Relaxed structures from a DFT study of an O vacancy holding one H in amorphous In-Ga-Zn oxide (In:Ga:Zn = 2:1:1)

They can include metastable forms and reference structures, such as a clean host or a free molecule. Learned potentials proposed many of the starting structures, and made any amorphous part.

A periodic cell (Ga18HIn36O98Zn18, charge +1), relaxed in r2SCAN:
171
Lattice="13.1901 0 0 0 13.1901 0 0 0 13.1901" pbc="T T T"
O 2.047 1.269 0.129
O 6.492 4.051 0.076
O 12.998 12.93 0.06
In 7.031 2.042 0.223
O 4.352 6.419 0.258
O 1.238 10.321 0.333
O 11.054 1.802 0.362
O 2.874 4.204 0.401
Ga 9.306 4.857 0.544
In 9.611 9.668 0.572
O 11.129 4.948 0.7
In 5.666 11.467 0.669
Zn 4.747 4.463 0.794
O 4.841 2.215 0.989
Zn 7.122 7.268 1.007
O 11.659 9.027 1.015
Ga 1.988 2.847 1.156
O 0.178 3.269 1.187
O 4.16 10.089 1.159
O 8.686 3.199 1.267
O 1.976 7.093 1.433
In 3.877 8.074 1.555
Zn 12.435 1.609 1.702
In 0.587 11.847 1.698
O 8.257 5.801 1.859
O 8.49 8.559 1.909
Zn 9.838 1.801 1.969
O 4.48 12.822 2.042
O 7.209 11.32 2.142
O 7.149 1.097 2.166
Ga 5.303 1.222 2.458
O 5.843 7.899 2.481
In 11.969 4.588 2.585
O 9.789 0.002 2.713
O 2.523 2.423 2.848
In 7.476 4.001 2.828
O 5.508 4.634 2.848
O 13.179 0.368 2.929
Ga 11.965 9.163 2.882
Zn 6.939 9.532 2.864
O 12.22 10.975 2.864
Ga 8.009 12.795 2.908
O 11.207 2.71 3.071
O 1.999 11.307 3.052
In 9.116 7.046 3.39
In 1.668 6.747 3.459
O 3.125 8.293 3.524
Ga 3.596 12.056 3.455
O 0.526 4.977 3.628
O 10.791 5.887 3.738
O 13.144 8.022 3.686
Zn 1.42 1.303 3.981
In 3.81 3.608 3.966
In 5.283 6.52 3.96
O 10.482 8.632 3.991
In 11.451 12.646 3.969
O 5.186 1.978 4.077
O 3.391 5.616 4.266
O 4.726 10.829 4.259
O 8.283 2.933 4.376
O 7.409 6.607 4.738
O 7.414 9.819 4.72
O 7.574 12.976 4.721
O 2.773 -0.001 4.764
Zn 10.231 2.777 4.789
Ga 3.723 9.348 4.866
Zn 1.312 11.644 4.852
Zn 9.338 9.755 5.106
In 11.898 7.16 5.151
O 10.351 11.338 5.33
In 6.744 1.852 5.444
O 10.697 0.934 5.466
O 0.681 2.135 5.53
O 4.813 7.917 5.544
In 0.408 4.159 5.559
In 6.214 11.487 5.641
O 2.34 10.225 5.715
O 12.926 12.309 5.657
O 3.232 2.991 5.894
O 11.559 3.704 5.937
O 0.329 6.147 6.212
In 6.919 8.413 6.227
O 6.084 3.761 6.347
In 9.197 12.902 6.258
Zn 12.439 1.18 6.371
Zn 7.365 5.305 6.377
O 5.407 0.157 6.496
In 3.387 0.883 6.612
O 10.523 6.536 6.589
O 12.166 8.757 6.77
In 11.912 10.849 6.8
O 8.904 4.284 6.914
O 8.867 9.062 6.944
O 5.535 9.96 6.993
Ga 4.397 3.735 7.117
Ga 10.668 4.806 7.077
O 7.867 1.26 7.173
O 7.7 11.718 7.235
O 6.504 6.775 7.467
In 4.245 7.211 7.452
Zn 0.532 7.576 7.503
In 2.142 10.484 7.704
Zn 10.29 7.963 7.769
O 2.356 8.234 7.781
O 3.876 5.248 7.999
O 10.408 11.943 7.999
O 2.486 12.68 7.985
O 4.22 2.203 8.166
O 12.764 1.16 8.256
In 8.455 2.861 8.297
In 6.561 13.14 8.345
O 0.151 10.927 8.411
In 8.768 10.452 8.591
O 11.267 4.449 8.803
Zn 0.64 12.924 8.837
O 10.057 1.713 8.905
In 5.279 10.03 9.062
Zn 7.101 7.221 9.288
O 4.61 8.107 9.305
O 10.567 9.294 9.29
Ga 10.05 13.152 9.349
O 9.058 6.96 9.431
In 11.961 2.562 9.513
O 0.372 7.86 9.536
O 5.304 12.028 9.523
H 6.422 1.447 9.605
O 7.254 9.309 9.585
O 3.026 10.351 9.569
Zn 12.542 9.638 9.67
O 8.1 4.089 9.816
O 8.423 12.327 9.825
Ga 4.876 2.129 9.857
Zn 4.238 5.253 9.905
In 2.542 8.271 10.055
In 3.278 12.376 10.176
In 9.889 5.13 10.322
O 5.13 3.718 10.622
O 5.912 6.338 10.605
Ga 10.027 8.059 10.603
O 1.232 12.771 10.678
O 10.968 0.225 10.94
O 3.788 1.108 10.852
O 3.13 6.413 10.973
O 11.224 6.721 11.001
Ga 13.026 6.747 10.975
O 10.751 3.33 11.236
O 13.177 2.239 11.271
In 6.889 4.691 11.371
Zn 7.303 9.139 11.545
O 12.23 10.055 11.561
O 0.463 5.179 11.687
Ga 4.808 7.321 11.854
O 3.519 8.826 11.914
In 7.962 12.454 11.895
Ga 0.832 0.783 11.986
O 8.469 1.305 12.039
Ga 10.237 1.69 11.954
O 9.166 8.761 11.991
O 8.755 5.434 12.121
O 0.76 7.781 12.193
In 11.573 11.892 12.211
O 3.669 11.897 12.314
O 6.955 10.787 12.409
In 12.39 3.77 12.574
O 6.306 8.04 12.699
O 6.137 0.172 12.811
In 4.034 0.752 12.88
In 2.126 6.015 12.854
Ga 3 10.296 12.905
Ga 13.093 9.156 12.971
O 9.703 11.591 12.999

A periodic cell (Ga18HIn36O98Zn18, charge +1), relaxed in HSE06:
171
Lattice="13.1901 0 0 0 13.1901 0 0 0 13.1901" pbc="T T T"
O 6.475 4.016 0.021
O 13.036 12.901 0.049
O 2.067 1.292 0.105
In 7.03 2.031 0.218
O 4.35 6.435 0.26
O 11.047 1.735 0.382
O 2.876 4.217 0.39
O 1.25 10.317 0.354
Ga 9.295 4.846 0.54
In 9.639 9.628 0.562
O 11.12 4.923 0.69
In 5.669 11.473 0.685
Zn 4.753 4.466 0.779
O 4.843 2.197 0.983
Zn 7.111 7.275 1.011
O 11.665 9.036 1.033
Ga 1.997 2.857 1.141
O 4.179 10.071 1.131
O 0.184 3.277 1.171
O 8.665 3.2 1.269
O 1.997 7.085 1.434
In 3.876 8.076 1.567
Zn 12.432 1.644 1.735
In 0.586 11.848 1.711
O 8.261 5.795 1.861
O 8.498 8.554 1.904
Zn 9.826 1.793 1.964
O 4.491 12.815 2.062
O 7.161 1.085 2.156
O 7.19 11.326 2.163
Ga 5.32 1.214 2.448
O 5.835 7.897 2.488
In 11.949 4.612 2.573
O 9.789 13.188 2.74
O 2.515 2.456 2.843
In 7.481 4.006 2.832
O 5.526 4.636 2.845
O 13.17 0.368 2.934
Ga 11.965 9.166 2.9
Zn 6.956 9.528 2.867
O 12.233 10.974 2.883
Ga 8.011 12.79 2.919
O 11.192 2.74 3.055
O 2.005 11.332 3.052
In 1.666 6.751 3.442
In 9.111 7.05 3.384
O 3.112 8.3 3.525
Ga 3.598 12.071 3.473
O 0.486 5.016 3.627
O 10.788 5.914 3.723
O 13.14 8.02 3.698
Zn 1.423 1.327 3.983
In 3.824 3.603 3.962
In 5.286 6.517 3.956
O 10.474 8.634 3.991
In 11.452 12.639 3.978
O 5.212 1.988 4.056
O 3.401 5.611 4.228
O 4.714 10.842 4.287
O 8.276 2.944 4.376
O 7.405 6.615 4.729
O 7.419 9.815 4.724
O 7.579 12.973 4.73
O 2.767 0.013 4.77
Zn 10.232 2.766 4.782
Ga 3.715 9.351 4.865
Zn 1.316 11.644 4.856
Zn 9.344 9.76 5.122
In 11.894 7.16 5.151
O 10.353 11.347 5.346
In 6.747 1.867 5.44
O 10.698 0.927 5.473
O 0.648 2.183 5.503
In 0.348 4.185 5.541
O 4.8 7.914 5.539
In 6.23 11.485 5.639
O 2.343 10.228 5.73
O 12.922 12.303 5.66
O 3.255 2.958 5.874
O 11.521 3.731 5.932
O 0.3 6.145 6.228
In 6.916 8.413 6.218
O 6.061 3.768 6.317
In 9.197 12.907 6.263
Zn 12.45 1.184 6.371
Zn 7.345 5.302 6.384
O 5.415 0.155 6.483
In 3.407 0.87 6.609
O 10.536 6.543 6.599
O 12.156 8.777 6.771
In 11.911 10.864 6.813
O 8.881 4.297 6.954
O 8.852 9.071 6.955
O 5.569 9.959 6.98
Ga 4.386 3.729 7.104
Ga 10.643 4.816 7.091
O 7.865 1.275 7.165
O 7.706 11.739 7.25
In 4.236 7.208 7.436
O 6.494 6.788 7.452
Zn 0.525 7.583 7.512
Zn 10.306 7.995 7.748
In 2.128 10.492 7.709
O 2.352 8.234 7.778
O 3.873 5.25 7.975
O 10.403 11.935 8.009
O 2.495 12.68 7.97
O 4.218 2.197 8.151
O 12.785 1.186 8.256
In 8.491 2.842 8.309
In 6.544 13.151 8.322
O 0.149 10.931 8.413
In 8.756 10.453 8.598
O 11.233 4.413 8.809
Zn 0.666 12.948 8.832
O 10.065 1.68 8.923
In 5.287 10.028 9.033
Zn 7.083 7.232 9.28
O 4.612 8.112 9.269
O 10.553 9.283 9.302
O 9.031 6.928 9.45
Ga 10.048 13.123 9.375
In 11.955 2.548 9.523
O 3.04 10.352 9.546
O 5.3 12.019 9.482
H 6.432 1.437 9.578
O 0.389 7.877 9.564
O 7.246 9.317 9.591
Zn 12.532 9.649 9.691
Ga 4.87 2.131 9.838
O 8.121 4.022 9.852
Zn 4.22 5.263 9.892
O 8.445 12.289 9.862
In 2.563 8.274 10.03
In 3.296 12.366 10.175
In 9.88 5.109 10.335
O 5.136 3.725 10.567
O 5.896 6.337 10.601
Ga 10.008 8.03 10.591
O 1.272 12.8 10.663
O 3.829 1.089 10.845
O 10.969 0.207 10.959
O 3.121 6.426 10.971
O 11.225 6.704 10.966
Ga 13.024 6.755 10.988
O 13.168 2.229 11.275
O 10.762 3.316 11.258
In 6.882 4.693 11.343
Zn 7.311 9.157 11.559
O 12.242 10.084 11.585
O 0.469 5.184 11.685
Ga 4.803 7.325 11.857
O 3.507 8.83 11.89
In 7.977 12.439 11.92
Ga 0.843 0.78 11.986
Ga 10.247 1.679 11.969
O 9.176 8.746 11.988
O 8.483 1.276 12.073
O 8.746 5.415 12.119
O 0.72 7.76 12.242
In 11.566 11.902 12.25
O 3.662 11.9 12.312
O 6.953 10.796 12.431
In 12.41 3.775 12.564
O 6.313 8.025 12.68
O 6.138 0.164 12.823
In 4.043 0.748 12.869
In 2.129 6.023 12.851
Ga 3.004 10.294 12.899
Ga 13.099 9.171 12.983
O 9.71 11.556 13.022

A periodic cell (Ga18HIn36O98Zn18, net moment 1 μB), relaxed in r2SCAN:
171
Lattice="13.1901 0 0 0 13.1901 0 0 0 13.1901" pbc="T T T"
O 2.016 1.272 0.131
O 4.242 6.498 0.242
O 11.166 1.889 0.304
O 2.868 4.214 0.299
O 1.19 10.307 0.294
O 6.486 4.233 0.366
Ga 9.389 4.934 0.491
O 11.202 5.05 0.632
In 9.469 9.752 0.563
In 5.671 11.449 0.715
O 4.782 2.191 0.881
Zn 4.662 4.581 0.863
O 8.758 3.236 1.032
Zn 7.078 7.32 0.963
O 11.576 9.082 1
Ga 2.025 2.87 1.141
O 4.123 10.09 1.08
O 0.222 3.337 1.165
O 1.922 7.064 1.496
In 3.789 8.102 1.582
In 0.54 11.864 1.646
Zn 12.457 1.709 1.731
O 8.307 5.876 1.788
Zn 9.833 1.879 1.857
O 8.404 8.605 1.91
O 4.433 12.824 2.004
O 7.093 1.193 2.058
O 7.168 11.379 2.214
Ga 5.245 1.25 2.379
In 7.367 4.033 2.455
In 11.968 4.684 2.536
O 5.785 7.903 2.456
O 9.748 0.108 2.654
O 13.15 0.39 2.893
O 2.543 2.509 2.865
O 5.403 4.662 2.88
Ga 11.91 9.192 2.857
Zn 6.888 9.556 2.889
O 12.204 11.005 2.874
Ga 7.965 12.907 2.866
O 11.205 2.794 2.991
O 1.96 11.258 2.972
In 9.075 7.072 3.375
Ga 3.546 12.032 3.399
In 1.622 6.768 3.541
O 0.5 4.994 3.615
O 3.099 8.298 3.564
O 10.782 5.953 3.721
O 13.087 8.054 3.674
Zn 1.376 1.362 3.912
In 11.381 12.687 3.924
O 5.124 1.921 4.042
In 5.238 6.517 3.982
O 10.421 8.684 3.979
O 8.283 3.13 4.105
In 3.826 3.607 4.128
O 4.692 10.846 4.245
O 3.334 5.609 4.392
O 2.661 13.171 4.649
Zn 10.176 2.83 4.669
O 7.388 6.713 4.74
O 7.358 9.876 4.732
Zn 1.208 11.596 4.744
O 7.53 13.061 4.672
Ga 3.717 9.37 4.898
Zn 9.279 9.819 5.082
In 6.837 2.063 5.2
In 11.824 7.237 5.17
O 10.265 11.415 5.298
O 10.662 0.996 5.386
O 0.66 2.205 5.479
In 0.282 4.215 5.536
O 4.782 7.92 5.56
In 6.206 11.551 5.646
O 12.878 12.327 5.608
O 2.296 10.253 5.684
O 11.456 3.738 5.881
O 5.942 3.96 5.976
O 3.322 2.837 6.103
O 0.301 6.208 6.159
In 6.87 8.44 6.222
Zn 12.399 1.221 6.301
Zn 7.36 5.34 6.307
In 9.135 13.013 6.267
O 5.253 0.094 6.469
In 3.297 0.774 6.477
O 10.455 6.529 6.603
O 12.202 8.808 6.704
In 11.841 10.881 6.757
O 7.807 1.436 6.906
O 8.801 9.118 6.927
O 8.768 4.222 6.966
O 5.496 9.99 6.957
Ga 10.522 4.766 7.057
Ga 4.573 3.669 7.187
O 7.624 11.893 7.322
O 6.473 6.776 7.459
In 4.247 7.156 7.467
Zn 0.514 7.624 7.467
In 2.075 10.508 7.664
Zn 10.039 7.877 7.818
O 2.371 8.222 7.754
O 10.379 11.993 7.939
O 2.414 12.726 7.94
O 3.893 5.175 8.001
O 12.744 1.211 8.182
In 6.341 0.257 8.269
O 5.002 2.306 8.387
In 8.271 2.773 8.422
O 0.099 10.952 8.376
In 8.701 10.502 8.574
O 9.98 1.661 8.85
O 11.216 4.432 8.752
Zn 0.553 12.949 8.809
In 5.247 10.093 9.017
O 10.523 9.269 9.226
Zn 6.945 7.15 9.331
O 4.654 8.099 9.322
O 8.941 7.012 9.44
Ga 10.037 13.116 9.377
H 7.266 1.239 9.475
In 11.88 2.535 9.483
O 0.375 7.883 9.52
O 3.018 10.379 9.491
O 5.254 12.11 9.472
O 7.181 9.33 9.569
Zn 12.477 9.622 9.598
O 8.018 4.242 9.763
Zn 4.017 5.125 9.932
In 2.535 8.298 9.992
O 8.706 12.032 10.063
In 3.246 12.451 10.088
Ga 4.64 2.596 10.182
In 9.85 5.143 10.252
O 5.714 6.056 10.58
Ga 9.992 8.086 10.587
O 1.196 12.794 10.622
O 3.636 1.226 10.809
O 11.058 0.296 10.898
O 3.031 6.419 10.948
O 11.196 6.728 10.88
Ga 12.997 6.753 10.941
O 0.003 2.269 11.203
O 10.702 3.329 11.198
O 6.043 2.772 11.318
In 6.934 4.678 11.514
Zn 7.291 9.146 11.499
O 12.195 10.037 11.5
O 0.435 5.18 11.636
Ga 4.723 7.274 11.789
O 3.472 8.834 11.849
Ga 0.815 0.805 11.951
Ga 10.24 1.688 11.963
O 9.161 8.771 11.99
In 7.996 12.375 11.986
O 8.518 1.197 12.139
O 8.778 5.499 12.085
In 11.572 11.888 12.126
O 0.659 7.75 12.238
O 3.58 11.899 12.205
In 12.391 3.746 12.537
O 6.341 7.857 12.498
O 7.169 10.633 12.697
O 6.094 0.03 12.773
In 3.993 0.707 12.807
Ga 2.944 10.306 12.834
In 2.032 6.043 12.873
Ga 13.007 9.165 12.957
O 9.779 11.665 13.082
In 6.877 2.062 13.18
O 12.995 12.911 13.18

A periodic cell (Ga18HIn36O98Zn18, net moment 1 μB), relaxed in HSE06:
171
Lattice="13.1901 0 0 0 13.1901 0 0 0 13.1901" pbc="T T T"
O 2.026 1.294 0.109
O 4.243 6.515 0.249
O 11.166 1.855 0.312
O 2.867 4.235 0.319
O 1.203 10.309 0.307
O 6.489 4.221 0.352
Ga 9.383 4.922 0.488
O 11.195 5.032 0.634
In 9.546 9.69 0.562
In 5.662 11.466 0.716
O 4.78 2.18 0.877
Zn 4.671 4.594 0.862
O 8.752 3.235 1.036
Zn 7.075 7.324 0.964
O 11.604 9.068 1.018
Ga 2.029 2.877 1.137
O 4.135 10.083 1.058
O 0.225 3.339 1.158
O 1.938 7.077 1.484
In 3.794 8.113 1.587
In 0.537 11.865 1.657
Zn 12.453 1.735 1.755
Zn 9.829 1.869 1.849
O 8.314 5.872 1.79
O 8.425 8.6 1.901
O 7.099 1.183 2.046
O 4.44 12.823 2.026
O 7.15 11.385 2.207
Ga 5.259 1.247 2.37
In 7.37 4.034 2.445
In 11.945 4.704 2.538
O 5.783 7.906 2.459
O 9.747 0.098 2.669
O 13.141 0.39 2.897
O 2.535 2.528 2.866
O 5.425 4.67 2.881
Ga 11.921 9.19 2.878
Zn 6.915 9.561 2.879
O 12.205 11.002 2.874
Ga 7.962 12.901 2.864
O 11.192 2.817 2.982
O 1.96 11.288 2.978
In 9.076 7.071 3.373
Ga 3.547 12.046 3.416
In 1.624 6.769 3.508
O 0.47 5.026 3.612
O 3.09 8.303 3.559
O 10.783 5.978 3.724
O 13.09 8.046 3.685
Zn 1.377 1.372 3.924
In 11.381 12.677 3.93
O 5.148 1.941 4.024
In 5.241 6.52 3.972
O 10.419 8.683 3.978
O 8.272 3.129 4.094
In 3.834 3.604 4.118
O 3.343 5.605 4.344
O 4.677 10.855 4.268
Zn 10.172 2.82 4.664
O 7.387 6.723 4.731
O 7.363 9.874 4.729
O 7.53 13.05 4.67
O 2.664 13.182 4.665
Zn 1.217 11.598 4.758
Ga 3.706 9.371 4.894
Zn 9.286 9.816 5.098
In 6.842 2.075 5.198
In 11.829 7.25 5.186
O 10.27 11.415 5.309
O 10.66 0.985 5.386
O 0.636 2.242 5.465
In 0.243 4.234 5.52
O 4.769 7.916 5.553
In 6.214 11.545 5.643
O 12.872 12.32 5.609
O 2.301 10.254 5.704
O 11.433 3.749 5.879
O 5.944 3.954 5.985
O 3.342 2.817 6.087
O 0.269 6.192 6.187
In 6.86 8.443 6.207
Zn 12.401 1.232 6.301
Zn 7.345 5.343 6.309
In 9.133 13.008 6.255
O 5.266 0.081 6.47
In 3.326 0.764 6.484
O 10.479 6.539 6.625
O 12.24 8.838 6.677
In 11.842 10.889 6.766
O 7.823 1.442 6.889
O 8.779 9.119 6.937
O 5.521 9.987 6.949
O 8.765 4.241 6.979
Ga 10.518 4.776 7.063
Ga 4.566 3.667 7.182
O 7.635 11.896 7.317
O 6.469 6.793 7.445
In 4.243 7.16 7.455
Zn 0.511 7.628 7.474
In 2.059 10.513 7.673
Zn 9.957 7.846 7.842
O 2.373 8.217 7.761
O 10.371 11.987 7.948
O 2.422 12.728 7.931
O 3.896 5.185 7.982
O 12.735 1.222 8.188
In 6.353 0.242 8.258
O 4.993 2.306 8.375
In 8.292 2.77 8.405
O 0.096 10.957 8.382
In 8.694 10.505 8.578
O 11.194 4.411 8.759
Zn 0.571 12.97 8.803
O 9.973 1.653 8.886
In 5.253 10.092 8.996
O 10.507 9.257 9.236
Zn 6.915 7.171 9.327
O 4.662 8.103 9.297
O 5.245 12.101 9.436
Ga 10.028 13.104 9.387
H 7.25 1.236 9.457
In 11.872 2.532 9.49
O 8.922 6.995 9.453
O 0.386 7.892 9.542
O 3.027 10.378 9.472
O 7.177 9.339 9.573
Zn 12.464 9.624 9.612
O 8.036 4.204 9.774
Zn 4.011 5.142 9.919
In 2.551 8.3 9.978
O 8.694 12.029 10.069
In 3.258 12.444 10.085
Ga 4.664 2.572 10.17
In 9.847 5.125 10.261
O 5.711 6.052 10.586
Ga 9.982 8.068 10.587
O 1.224 12.82 10.609
O 3.66 1.211 10.8
O 11.039 0.271 10.915
O 11.195 6.717 10.857
O 3.031 6.432 10.951
Ga 12.996 6.753 10.951
O 13.174 2.259 11.207
O 10.71 3.322 11.215
O 6.054 2.77 11.312
In 6.934 4.671 11.499
Zn 7.293 9.159 11.515
O 12.201 10.054 11.522
O 0.434 5.183 11.649
Ga 4.721 7.275 11.797
O 3.467 8.841 11.832
Ga 0.819 0.804 11.949
Ga 10.242 1.681 11.969
O 9.162 8.752 11.996
In 8.001 12.367 11.997
O 8.775 5.476 12.081
O 8.527 1.175 12.174
O 3.569 11.908 12.203
In 11.563 11.892 12.155
O 0.635 7.734 12.265
In 12.399 3.741 12.54
O 6.344 7.848 12.49
O 7.104 10.667 12.654
O 6.084 0.041 12.78
In 3.993 0.712 12.793
Ga 2.95 10.309 12.826
In 2.036 6.05 12.872
Ga 13.027 9.175 12.962
O 9.774 11.606 13.084
In 6.869 2.056 13.171
O 13.02 12.884 13.171

A periodic cell (Ga18HIn36O98Zn18, charge -1), relaxed in r2SCAN:
171
Lattice="13.1901 0 0 0 13.1901 0 0 0 13.1901" pbc="T T T"
O 2.028 1.276 0.137
O 4.246 6.487 0.218
O 11.175 1.897 0.308
O 2.852 4.229 0.336
O 1.185 10.309 0.304
O 6.475 4.226 0.357
Ga 9.364 4.926 0.464
O 11.181 5.047 0.621
In 9.438 9.764 0.551
In 5.686 11.435 0.724
O 4.783 2.181 0.881
Zn 4.659 4.576 0.851
Zn 7.077 7.312 0.95
O 8.753 3.231 1.027
O 11.567 9.086 0.999
O 4.126 10.096 1.085
Ga 2.023 2.866 1.153
O 0.217 3.341 1.171
O 1.93 7.085 1.471
In 3.811 8.098 1.553
Zn 12.458 1.712 1.739
In 0.547 11.87 1.654
O 8.3 5.875 1.774
Zn 9.829 1.881 1.854
O 8.405 8.601 1.91
O 7.102 1.188 2.049
O 4.455 12.813 2.027
O 7.183 11.37 2.224
Ga 5.255 1.246 2.376
In 7.354 4.029 2.439
In 11.951 4.686 2.526
O 5.789 7.898 2.457
O 9.755 0.109 2.651
O 13.154 0.395 2.902
O 2.539 2.512 2.878
O 5.402 4.667 2.888
Ga 11.902 9.197 2.851
Zn 6.889 9.546 2.893
O 12.206 11.009 2.877
Ga 7.97 12.907 2.867
O 11.197 2.796 2.993
O 1.967 11.279 2.985
In 9.063 7.07 3.371
Ga 3.559 12.04 3.424
In 1.625 6.777 3.508
O 3.116 8.296 3.548
O 0.479 5.019 3.608
O 10.773 5.956 3.715
O 13.086 8.059 3.663
Zn 1.389 1.356 3.93
In 11.384 12.692 3.928
O 5.131 1.931 4.033
In 5.224 6.523 3.985
O 10.42 8.682 3.978
O 8.277 3.132 4.093
In 3.828 3.611 4.142
O 4.698 10.837 4.254
O 3.315 5.613 4.363
Zn 10.166 2.837 4.673
O 7.384 6.71 4.741
O 7.364 9.868 4.734
O 7.54 13.056 4.67
O 2.674 13.178 4.679
Zn 1.221 11.612 4.761
Ga 3.718 9.361 4.897
Zn 9.283 9.818 5.084
In 6.832 2.075 5.202
In 11.826 7.237 5.162
O 10.267 11.417 5.297
O 10.66 1 5.388
O 0.649 2.217 5.471
In 0.286 4.226 5.528
O 4.777 7.914 5.573
O 12.878 12.332 5.611
O 2.295 10.245 5.682
In 6.22 11.547 5.655
O 11.459 3.743 5.878
O 5.937 3.945 6.012
O 3.316 2.853 6.105
O 0.289 6.211 6.167
In 6.873 8.434 6.225
Zn 12.393 1.239 6.303
Zn 7.349 5.33 6.323
In 9.131 13.016 6.27
O 5.263 0.082 6.442
In 3.326 0.799 6.515
O 10.456 6.533 6.596
O 12.2 8.811 6.697
In 11.843 10.883 6.756
O 7.815 1.441 6.888
O 8.778 4.208 6.944
O 8.807 9.125 6.928
O 5.513 9.987 6.958
Ga 10.523 4.771 7.055
Ga 4.565 3.65 7.241
O 7.626 11.908 7.334
O 6.492 6.779 7.465
In 4.255 7.14 7.495
Zn 0.518 7.629 7.467
In 2.083 10.509 7.666
Zn 10.044 7.882 7.814
O 2.368 8.236 7.759
O 10.387 11.998 7.937
O 2.415 12.723 7.939
O 3.883 5.185 7.995
O 12.768 1.228 8.179
In 6.296 0.316 8.274
O 4.941 2.201 8.37
In 8.284 2.76 8.415
O 0.101 10.955 8.373
In 8.699 10.511 8.573
O 10.005 1.659 8.836
O 11.21 4.436 8.753
Zn 0.559 12.952 8.809
In 5.26 10.106 9.015
O 10.53 9.274 9.229
Zn 6.958 7.128 9.345
O 4.655 8.128 9.327
H 7.343 1.228 9.445
O 8.957 7.015 9.424
Ga 10.047 13.117 9.378
In 11.892 2.543 9.483
O 0.364 7.883 9.519
O 3.018 10.392 9.497
O 5.262 12.117 9.465
O 7.194 9.342 9.578
Zn 12.482 9.624 9.596
O 8.003 4.258 9.715
Zn 3.913 4.987 9.994
In 2.539 8.307 9.991
O 8.743 12.017 10.082
In 3.252 12.462 10.088
Ga 4.525 2.709 10.209
In 9.83 5.14 10.252
O 5.743 6.1 10.58
Ga 9.997 8.086 10.582
O 1.183 12.787 10.627
O 3.633 1.21 10.808
O 11.081 0.3 10.891
O 3.029 6.435 10.924
O 11.188 6.717 10.891
Ga 12.991 6.752 10.938
O 0.007 2.272 11.209
O 10.704 3.327 11.194
O 6.068 2.675 11.3
In 6.869 4.611 11.458
Zn 7.289 9.142 11.502
O 12.205 10.037 11.498
O 0.436 5.179 11.629
Ga 4.731 7.265 11.757
O 3.449 8.832 11.865
Ga 0.836 0.813 11.951
Ga 10.261 1.682 11.963
O 9.157 8.735 11.997
In 8.017 12.369 11.995
O 8.725 5.457 12.061
In 11.6 11.893 12.12
O 8.549 1.178 12.158
O 0.64 7.744 12.245
O 3.579 11.9 12.21
In 12.393 3.751 12.539
O 6.287 7.935 12.544
O 7.231 10.619 12.737
In 4.015 0.715 12.781
Ga 2.942 10.311 12.839
O 6.112 13.187 12.783
In 2.047 6.051 12.85
Ga 13.003 9.164 12.964
O 9.812 11.667 13.081
In 6.881 2.052 13.158
O 13.008 12.922 13.188
